Relaxed structures from a DFT study of NEt3 adsorbed on TiN(111), with a full layer of NH in the places of the next N

They can include metastable forms and reference structures, such as a clean host or a free molecule. Learned potentials proposed many of the starting structures, and made any amorphous part.

A slab (C6H27N49O12Ti48), relaxed in r2SCAN+rVV10 with the first 48 atoms held:
142
Lattice="10.3475 0 0 -5.1737 8.9612 0 0 0 31" pbc="T T F"
O 1.725 0 5
O 6.898 0 5
O -0.862 1.494 5
O 4.311 1.494 5
O 1.725 2.987 5
O 6.898 2.987 5
O -0.862 4.481 5
O 4.311 4.481 5
O -3.449 5.974 5
O 1.725 5.974 5
O -0.862 7.468 5
O 4.311 7.468 5
Ti 3.449 0 5.95
Ti 8.623 0 5.95
Ti 0.862 1.494 5.95
Ti 6.036 1.494 5.95
Ti -1.725 2.987 5.95
Ti 3.449 2.987 5.95
Ti 0.862 4.481 5.95
Ti 6.036 4.481 5.95
Ti -1.725 5.974 5.95
Ti 3.449 5.974 5.95
Ti -4.311 7.468 5.95
Ti 0.862 7.468 5.95
N 0 0 7.17
N 5.174 0 7.17
N 2.587 1.494 7.17
N 7.761 1.494 7.17
N 0 2.987 7.17
N 5.174 2.987 7.17
N -2.587 4.481 7.17
N 2.587 4.481 7.17
N 0 5.974 7.17
N 5.174 5.974 7.17
N -2.587 7.468 7.17
N 2.587 7.468 7.17
Ti 1.725 0 8.389
Ti 6.898 0 8.389
Ti -0.862 1.494 8.389
Ti 4.311 1.494 8.389
Ti 1.725 2.987 8.389
Ti 6.898 2.987 8.389
Ti -0.862 4.481 8.389
Ti 4.311 4.481 8.389
Ti -3.449 5.974 8.389
Ti 1.725 5.974 8.389
Ti -0.862 7.468 8.389
Ti 4.311 7.468 8.389
N 3.449 0 9.611
N 8.623 0 9.611
N 0.863 1.492 9.611
N 6.035 1.494 9.611
N -1.724 2.987 9.609
N 3.45 2.987 9.611
N 0.863 4.481 9.61
N 6.036 4.482 9.611
N -1.725 5.975 9.611
N 3.45 5.975 9.611
N -4.311 7.468 9.612
N 0.861 7.468 9.61
Ti 0 0.001 10.838
Ti 5.176 0.001 10.836
Ti 2.588 1.496 10.837
Ti 7.762 1.495 10.833
Ti 0.001 2.987 10.829
Ti 5.174 2.99 10.834
Ti 2.586 4.481 10.834
Ti 7.76 4.479 10.834
Ti 0.003 5.975 10.833
Ti 5.174 5.974 10.839
Ti -2.587 7.469 10.842
Ti 2.584 7.469 10.834
N -0.862 1.494 12.049
N 1.725 2.987 12.05
N -0.862 4.481 12.046
N 1.724 0 12.057
N 6.897 -0.001 12.051
N 4.311 1.494 12.051
N 6.898 2.989 12.05
N 4.313 4.481 12.052
N 1.724 5.976 12.052
N 6.897 5.974 12.056
N -0.86 7.469 12.053
N 4.313 7.468 12.053
Ti 3.448 0.004 13.292
Ti 8.618 0.001 13.279
Ti 0.866 1.497 13.284
Ti 6.039 1.501 13.278
Ti -1.718 2.985 13.276
Ti 3.457 2.997 13.281
Ti 0.866 4.48 13.277
Ti 6.044 4.487 13.292
Ti -1.725 5.98 13.281
Ti 3.447 5.979 13.279
Ti -4.304 7.473 13.306
Ti 0.857 7.469 13.293
N 5.172 0.005 14.355
N 10.341 0.004 14.352
N 2.589 1.499 14.357
N 7.761 1.494 14.354
N 0 2.988 14.358
N 5.176 2.989 14.36
N -2.58 4.479 14.353
N 2.587 4.482 14.355
N -0.003 5.97 14.355
N 5.171 5.976 14.36
N -2.585 7.468 14.353
N 2.585 7.469 14.359
H 5.179 0.038 15.367
H 10.3 0.015 15.363
H 2.602 1.53 15.37
H 7.754 1.488 15.369
H -0.005 2.978 15.372
H 5.176 2.983 15.375
H -2.524 4.433 15.364
H 2.575 4.476 15.37
H -0.032 5.888 15.366
H 5.115 5.96 15.372
H -2.507 7.424 15.373
H 2.574 7.458 15.374
H 0.118 7.402 16.729
H 6.65 5.329 16.771
H 1.606 0.218 16.856
H 5.887 7.689 16.991
H 3.761 0.38 17.339
N -2.46 7.577 17.529
C -3.724 8.312 17.505
C 0.018 7.794 17.743
C 6.681 5.427 17.859
C -1.349 8.429 17.944
H 0.797 8.546 17.894
H -1.577 5.796 18.095
H 5.714 5.806 18.194
H 6.811 4.432 18.29
C -2.515 6.325 18.279
H 0.208 6.985 18.45
H -0.055 0.332 18.697
C -4.285 8.766 18.852
H -1.446 8.739 19
H 1.566 0.486 19.369
H -2.56 6.508 19.37
H -4.485 7.921 19.514

A slab (C6H27N49O12Ti48), relaxed in r2SCAN+rVV10 with the first 48 atoms held:
142
Lattice="10.3475 0 0 -5.1737 8.9612 0 0 0 31" pbc="T T F"
O 1.725 0 5
O 6.898 0 5
O -0.862 1.494 5
O 4.311 1.494 5
O 1.725 2.987 5
O 6.898 2.987 5
O -0.862 4.481 5
O 4.311 4.481 5
O -3.449 5.974 5
O 1.725 5.974 5
O -0.862 7.468 5
O 4.311 7.468 5
Ti 3.449 0 5.95
Ti 8.623 0 5.95
Ti 0.862 1.494 5.95
Ti 6.036 1.494 5.95
Ti -1.725 2.987 5.95
Ti 3.449 2.987 5.95
Ti 0.862 4.481 5.95
Ti 6.036 4.481 5.95
Ti -1.725 5.974 5.95
Ti 3.449 5.974 5.95
Ti -4.311 7.468 5.95
Ti 0.862 7.468 5.95
N 0 0 7.17
N 5.174 0 7.17
N 2.587 1.494 7.17
N 7.761 1.494 7.17
N 0 2.987 7.17
N 5.174 2.987 7.17
N -2.587 4.481 7.17
N 2.587 4.481 7.17
N 0 5.974 7.17
N 5.174 5.974 7.17
N -2.587 7.468 7.17
N 2.587 7.468 7.17
Ti 1.725 0 8.389
Ti 6.898 0 8.389
Ti -0.862 1.494 8.389
Ti 4.311 1.494 8.389
Ti 1.725 2.987 8.389
Ti 6.898 2.987 8.389
Ti -0.862 4.481 8.389
Ti 4.311 4.481 8.389
Ti -3.449 5.974 8.389
Ti 1.725 5.974 8.389
Ti -0.862 7.468 8.389
Ti 4.311 7.468 8.389
N 3.45 0.001 9.612
N 8.623 -0.001 9.612
N 0.862 1.494 9.611
N 6.036 1.492 9.61
N -1.724 2.986 9.61
N 3.448 2.988 9.61
N 0.862 4.481 9.612
N 6.036 4.481 9.608
N -1.723 5.975 9.61
N 3.448 5.975 9.61
N -4.311 7.469 9.61
N 0.862 7.468 9.613
Ti 0.003 0 10.837
Ti 5.177 0.004 10.84
Ti 2.586 1.497 10.836
Ti 7.759 1.494 10.835
Ti -0.001 2.986 10.836
Ti 5.172 2.983 10.829
Ti -2.581 4.482 10.83
Ti 2.587 4.483 10.835
Ti -0.004 5.976 10.84
Ti 5.171 5.979 10.829
Ti -2.585 7.468 10.834
Ti 2.588 7.465 10.84
N 6.9 2.982 12.043
N 4.306 4.483 12.043
N -3.444 5.979 12.042
N 1.724 0.001 12.052
N 6.897 0.003 12.056
N -0.862 1.494 12.052
N 4.314 1.495 12.055
N 1.724 2.987 12.052
N -0.864 4.483 12.055
N 1.727 5.975 12.056
N -0.863 7.466 12.056
N 4.311 7.466 12.056
Ti 6.038 4.484 13.233
Ti 3.449 0.001 13.279
Ti 8.623 0.007 13.279
Ti 0.864 1.498 13.291
Ti 6.036 1.502 13.305
Ti -1.722 2.996 13.285
Ti 3.454 2.988 13.284
Ti 0.868 4.484 13.279
Ti -1.725 5.973 13.305
Ti 3.457 5.978 13.306
Ti 0.865 7.472 13.288
Ti 6.033 7.47 13.284
N 5.176 2.998 14.346
N 7.751 4.477 14.347
N 5.182 5.969 14.347
N 0 0.003 14.357
N 5.173 0 14.36
N 2.586 1.493 14.357
N 7.762 1.499 14.36
N 0.002 2.987 14.357
N 2.591 4.478 14.36
N 0.002 5.975 14.36
N -2.591 7.467 14.36
N 2.586 7.47 14.36
H 5.197 3.171 15.346
H 7.573 4.406 15.344
H 5.323 5.838 15.344
H 2.595 1.488 15.371
H 7.797 1.478 15.373
H -0.015 2.988 15.371
H 2.555 4.439 15.373
H 0.012 5.961 15.375
H -2.608 7.5 15.373
H 2.577 7.478 15.375
H -0.019 8.942 15.375
H 5.166 8.94 15.371
H -2.095 5.792 16.642
H 3.785 5.759 16.637
H 6.059 1.913 16.651
H 4.234 3.451 17.607
H 7.83 3.464 17.613
N 6.029 4.495 17.591
H 6.023 6.57 17.592
C 6.289 1.993 17.716
C 3.733 5.522 17.702
C -2.281 5.968 17.704
H 2.701 5.249 17.933
H -2.003 7.002 17.925
H 7.042 1.238 17.953
C 6.84 3.368 18.063
C 4.645 4.358 18.057
C 6.6 5.764 18.052
H 5.392 1.744 18.285
H -1.619 5.325 18.284
H 3.963 6.424 18.27
H 6.469 5.863 19.149
H 6.98 3.436 19.162
H 4.629 4.206 19.155

A slab (C6H27N49O12Ti48), relaxed in r2SCAN+rVV10 with the first 48 atoms held:
142
Lattice="10.3475 0 0 -5.1737 8.9612 0 0 0 31" pbc="T T F"
O 1.725 0 5
O 6.898 0 5
O -0.862 1.494 5
O 4.311 1.494 5
O 1.725 2.987 5
O 6.898 2.987 5
O -0.862 4.481 5
O 4.311 4.481 5
O -3.449 5.974 5
O 1.725 5.974 5
O -0.862 7.468 5
O 4.311 7.468 5
Ti 3.449 0 5.95
Ti 8.623 0 5.95
Ti 0.862 1.494 5.95
Ti 6.036 1.494 5.95
Ti -1.725 2.987 5.95
Ti 3.449 2.987 5.95
Ti 0.862 4.481 5.95
Ti 6.036 4.481 5.95
Ti -1.725 5.974 5.95
Ti 3.449 5.974 5.95
Ti -4.311 7.468 5.95
Ti 0.862 7.468 5.95
N 0 0 7.17
N 5.174 0 7.17
N 2.587 1.494 7.17
N 7.761 1.494 7.17
N 0 2.987 7.17
N 5.174 2.987 7.17
N -2.587 4.481 7.17
N 2.587 4.481 7.17
N 0 5.974 7.17
N 5.174 5.974 7.17
N -2.587 7.468 7.17
N 2.587 7.468 7.17
Ti 1.725 0 8.389
Ti 6.898 0 8.389
Ti -0.862 1.494 8.389
Ti 4.311 1.494 8.389
Ti 1.725 2.987 8.389
Ti 6.898 2.987 8.389
Ti -0.862 4.481 8.389
Ti 4.311 4.481 8.389
Ti -3.449 5.974 8.389
Ti 1.725 5.974 8.389
Ti -0.862 7.468 8.389
Ti 4.311 7.468 8.389
N 3.449 0 9.61
N 8.623 0 9.61
N 0.861 1.494 9.61
N 6.037 1.494 9.61
N -1.724 2.989 9.611
N 3.449 2.988 9.61
N 0.862 4.481 9.612
N 6.037 4.482 9.611
N -1.724 5.973 9.612
N 3.449 5.974 9.611
N -4.311 7.468 9.611
N 0.863 7.467 9.61
Ti 0.001 0 10.834
Ti 2.584 1.496 10.83
Ti 7.76 1.496 10.834
Ti 0.003 2.988 10.84
Ti 5.177 2.991 10.831
Ti 2.587 4.48 10.835
Ti 7.76 4.479 10.841
Ti 0 5.978 10.841
Ti 5.174 5.976 10.835
Ti -2.584 7.469 10.834
Ti 2.589 7.468 10.835
Ti 0.001 8.958 10.831
N 1.724 0.001 12.049
N 4.311 1.494 12.038
N 4.312 7.468 12.05
N 1.724 8.96 12.049
N -0.859 1.494 12.052
N 1.724 2.986 12.055
N 6.899 2.99 12.055
N -0.862 4.481 12.055
N 4.313 4.481 12.051
N 1.723 5.977 12.053
N 6.897 5.972 12.053
N -0.86 7.468 12.055
Ti 8.631 0.004 13.277
Ti 0.872 1.494 13.297
Ti 6.043 1.504 13.27
Ti -1.721 2.992 13.29
Ti 3.444 2.991 13.275
Ti 0.863 4.485 13.287
Ti 6.032 4.478 13.301
Ti -1.722 5.978 13.287
Ti 3.448 5.982 13.278
Ti -4.311 7.467 13.279
Ti 0.863 7.48 13.3
Ti -1.719 8.959 13.273
N 5.175 0.013 14.35
N 2.596 1.489 14.351
N 7.763 1.491 14.35
N 0 2.987 14.361
N 5.165 2.981 14.352
N -2.586 4.483 14.36
N 2.588 4.484 14.352
N 0.001 5.975 14.36
N 5.172 5.975 14.36
N -2.588 7.469 14.353
N 2.589 7.471 14.359
N -5.172 8.96 14.358
H 5.152 0.169 15.352
H 2.707 1.417 15.356
H 7.785 1.433 15.362
H 5.04 2.869 15.353
H -0.002 2.976 15.375
H -2.587 4.482 15.375
H 2.603 4.521 15.365
H -0.002 5.963 15.375
H 5.159 5.967 15.374
H -2.639 7.458 15.366
H 2.589 7.467 15.374
H 5.172 8.944 15.373
H 6.66 2.701 16.596
H -0.939 7.904 16.646
H 2.274 2.892 16.677
H 6.144 0.342 17.595
N 4.422 1.496 17.625
H 2.568 0.569 17.676
C 2.201 2.669 17.744
C 6.547 2.84 17.674
H 4.543 3.565 17.684
C -0.669 7.942 17.704
H 6.902 3.843 17.919
H 0.039 7.133 17.895
H 1.153 2.461 17.969
C 5.159 0.307 18.064
C 3.04 1.453 18.109
C 5.09 2.713 18.093
H 7.197 2.131 18.189
H 2.485 3.559 18.306
H -1.561 7.74 18.298
H 5.324 0.344 19.16
H 3.025 1.316 19.21
H 5.018 2.786 19.197

A slab (C6H27N49O12Ti48), relaxed in rev-vdW-DF2 with the first 48 atoms held:
142
Lattice="10.362 0 0 -5.181 8.9737 0 0 0 31.0434" pbc="T T F"
O 1.727 0 5.007
O 6.908 0 5.007
O -0.863 1.496 5.007
O 4.317 1.496 5.007
O 1.727 2.991 5.007
O 6.908 2.991 5.007
O -0.863 4.487 5.007
O 4.317 4.487 5.007
O -3.454 5.982 5.007
O 1.727 5.982 5.007
O -0.863 7.479 5.007
O 4.317 7.479 5.007
Ti 3.454 0 5.958
Ti 8.635 0 5.958
Ti 0.863 1.496 5.958
Ti 6.045 1.496 5.958
Ti -1.727 2.991 5.958
Ti 3.454 2.991 5.958
Ti 0.863 4.487 5.958
Ti 6.045 4.487 5.958
Ti -1.727 5.982 5.958
Ti 3.454 5.982 5.958
Ti -4.317 7.479 5.958
Ti 0.863 7.479 5.958
N 0 0 7.18
N 5.181 0 7.18
N 2.591 1.496 7.18
N 7.772 1.496 7.18
N 0 2.991 7.18
N 5.181 2.991 7.18
N -2.591 4.487 7.18
N 2.591 4.487 7.18
N 0 5.982 7.18
N 5.181 5.982 7.18
N -2.591 7.479 7.18
N 2.591 7.479 7.18
Ti 1.727 0 8.401
Ti 6.908 0 8.401
Ti -0.863 1.496 8.401
Ti 4.317 1.496 8.401
Ti 1.727 2.991 8.401
Ti 6.908 2.991 8.401
Ti -0.863 4.487 8.401
Ti 4.317 4.487 8.401
Ti -3.454 5.982 8.401
Ti 1.727 5.982 8.401
Ti -0.863 7.479 8.401
Ti 4.317 7.479 8.401
N 3.454 0 9.624
N 8.635 0 9.624
N 0.865 1.495 9.624
N 6.044 1.496 9.624
N -1.726 2.992 9.623
N 3.455 2.992 9.624
N 0.864 4.487 9.623
N 6.045 4.489 9.624
N -1.727 5.984 9.624
N 3.454 5.984 9.624
N -4.317 7.478 9.625
N 0.863 7.479 9.623
Ti 7.773 1.498 10.848
Ti 0.001 2.992 10.845
Ti 5.182 2.994 10.85
Ti -2.59 4.486 10.85
Ti 2.591 4.488 10.85
Ti 0.003 5.984 10.85
Ti 2.589 7.48 10.849
Ti 0 0.002 10.852
Ti 5.183 0.002 10.852
Ti 2.592 1.499 10.852
Ti 5.181 5.983 10.854
Ti -2.59 7.479 10.857
N 1.727 0 12.072
N 6.907 0 12.067
N -0.863 1.496 12.065
N 4.317 1.496 12.067
N 1.727 2.992 12.066
N 6.908 2.993 12.066
N -0.863 4.487 12.063
N 4.319 4.487 12.068
N -3.455 5.983 12.071
N 1.727 5.984 12.067
N -0.862 7.479 12.069
N 4.319 7.479 12.068
Ti 3.452 0.002 13.308
Ti 8.629 0.001 13.294
Ti 0.867 1.498 13.298
Ti 6.047 1.503 13.293
Ti -1.721 2.989 13.291
Ti 3.461 2.999 13.297
Ti 0.867 4.484 13.291
Ti 6.051 4.493 13.306
Ti -1.727 5.988 13.299
Ti 3.451 5.987 13.294
Ti -4.311 7.482 13.317
Ti 0.858 7.479 13.307
N 5.18 0.005 14.379
N 10.356 0.003 14.376
N 2.592 1.499 14.383
N 7.772 1.496 14.38
N 0 2.992 14.384
N 5.183 2.993 14.386
N -2.584 4.485 14.379
N 2.591 4.488 14.381
N -0.002 5.978 14.38
N 5.178 5.985 14.383
N -2.59 7.478 14.383
N 2.589 7.479 14.385
H 5.191 0.041 15.401
H 10.319 0.015 15.397
H 2.6 1.525 15.406
H 7.768 1.492 15.404
H -0.003 2.985 15.408
H 5.182 2.987 15.41
H -2.536 4.446 15.4
H 2.58 4.482 15.405
H -0.016 5.903 15.401
H 5.125 5.972 15.404
H -2.536 7.439 15.414
H 2.58 7.47 15.409
H 6.587 5.297 16.812
H 0.026 7.409 16.778
H 1.54 0.246 16.971
H 5.795 7.729 17.083
H 3.695 0.373 17.47
N -2.556 7.579 17.623
C -3.814 8.337 17.61
C -0.063 7.767 17.814
C 6.587 5.412 17.907
C -1.426 8.409 18.05
H 0.73 8.51 17.988
H -1.681 5.778 18.178
H 5.603 5.8 18.211
H 6.7 4.415 18.358
C -2.628 6.311 18.355
H 0.128 6.924 18.493
H -0.13 0.364 18.81
C -4.373 8.784 18.965
H -1.508 8.693 19.124
H 1.501 0.475 19.501
H -2.689 6.479 19.456
H 5.764 7.929 19.621

A slab (C6H27N49O12Ti48), relaxed in vdW-DF2 with the first 48 atoms held:
142
Lattice="10.6041 0 0 -5.3021 9.1834 0 0 0 31.7688" pbc="T T F"
O 1.768 0 5.124
O 7.069 0 5.124
O -0.883 1.531 5.124
O 4.418 1.531 5.124
O 1.768 3.061 5.124
O 7.069 3.061 5.124
O -0.883 4.592 5.124
O 4.418 4.592 5.124
O -3.535 6.122 5.124
O 1.768 6.122 5.124
O -0.883 7.653 5.124
O 4.418 7.653 5.124
Ti 3.534 0 6.098
Ti 8.837 0 6.098
Ti 0.883 1.531 6.098
Ti 6.186 1.531 6.098
Ti -1.768 3.061 6.098
Ti 3.534 3.061 6.098
Ti 0.883 4.592 6.098
Ti 6.186 4.592 6.098
Ti -1.768 6.122 6.098
Ti 3.534 6.122 6.098
Ti -4.418 7.653 6.098
Ti 0.883 7.653 6.098
N 0 0 7.348
N 5.302 0 7.348
N 2.651 1.531 7.348
N 7.953 1.531 7.348
N 0 3.061 7.348
N 5.302 3.061 7.348
N -2.651 4.592 7.348
N 2.651 4.592 7.348
N 0 6.122 7.348
N 5.302 6.122 7.348
N -2.651 7.653 7.348
N 2.651 7.653 7.348
Ti 1.768 0 8.597
Ti 7.069 0 8.597
Ti -0.883 1.531 8.597
Ti 4.418 1.531 8.597
Ti 1.768 3.061 8.597
Ti 7.069 3.061 8.597
Ti -0.883 4.592 8.597
Ti 4.418 4.592 8.597
Ti -3.535 6.122 8.597
Ti 1.768 6.122 8.597
Ti -0.883 7.653 8.597
Ti 4.418 7.653 8.597
N 3.535 0 9.848
N 8.837 0 9.847
N 0.885 1.53 9.848
N 6.185 1.531 9.847
N -1.767 3.061 9.847
N 3.535 3.061 9.848
N 0.884 4.592 9.847
N 6.186 4.593 9.848
N -1.767 6.123 9.848
N 3.535 6.123 9.848
N -4.418 7.653 9.848
N 0.883 7.653 9.847
Ti 0 0.001 11.104
Ti 5.304 0.002 11.105
Ti 2.652 1.533 11.105
Ti 7.954 1.532 11.101
Ti 0.001 3.062 11.098
Ti 5.303 3.064 11.102
Ti -2.651 4.59 11.102
Ti 2.651 4.592 11.102
Ti 0.003 6.123 11.102
Ti 5.301 6.123 11.105
Ti -2.65 7.654 11.109
Ti 2.65 7.654 11.101
N 1.768 -0.001 12.35
N 7.069 -0.001 12.345
N -0.884 1.531 12.344
N 4.418 1.53 12.347
N 1.767 3.061 12.345
N 7.069 3.062 12.345
N -0.883 4.591 12.342
N 4.419 4.591 12.347
N 1.768 6.123 12.345
N 7.069 6.122 12.348
N -0.883 7.653 12.348
N 4.419 7.652 12.346
Ti 3.533 0 13.626
Ti 8.832 0.001 13.609
Ti 0.887 1.532 13.614
Ti 6.188 1.537 13.608
Ti -1.762 3.059 13.609
Ti 3.542 3.067 13.614
Ti 0.887 4.589 13.607
Ti 6.192 4.597 13.618
Ti -1.767 6.127 13.614
Ti 3.533 6.126 13.611
Ti -4.413 7.657 13.626
Ti 0.88 7.653 13.619
N 5.302 0.003 14.694
N 10.598 0.001 14.688
N 2.652 1.532 14.698
N 7.953 1.53 14.694
N 0 3.06 14.696
N 5.304 3.062 14.698
N -2.646 4.59 14.693
N 2.651 4.592 14.695
N -0.001 6.117 14.692
N 5.3 6.124 14.695
N -2.65 7.651 14.694
N 2.649 7.653 14.697
H 5.317 0.028 15.711
H 10.572 0.008 15.706
H 2.655 1.548 15.718
H 7.95 1.528 15.714
H -0.002 3.058 15.716
H 5.304 3.058 15.718
H -2.616 4.57 15.711
H 2.645 4.589 15.715
H -0.005 6.07 15.71
H 5.272 6.115 15.713
H -2.627 7.61 15.718
H 2.644 7.648 15.717
H 6.725 5.374 17.246
H -0.14 7.582 17.175
H 1.527 0.199 17.394
H 5.869 7.924 17.512
H 3.675 0.303 17.973
C -3.979 8.517 18.032
N -2.724 7.719 18.074
C -0.201 7.889 18.221
C 6.645 5.524 18.325
H 0.596 8.611 18.415
H 5.65 5.918 18.542
C -1.566 8.537 18.515
H -1.888 5.921 18.72
H 6.726 4.55 18.814
C -2.838 6.447 18.831
H -0.011 7.017 18.849
H -0.161 0.402 19.2
C -4.555 9.004 19.383
H -1.623 8.778 19.592
H 1.451 0.462 19.919
H -2.97 6.63 19.913
H 5.783 8.171 20.038
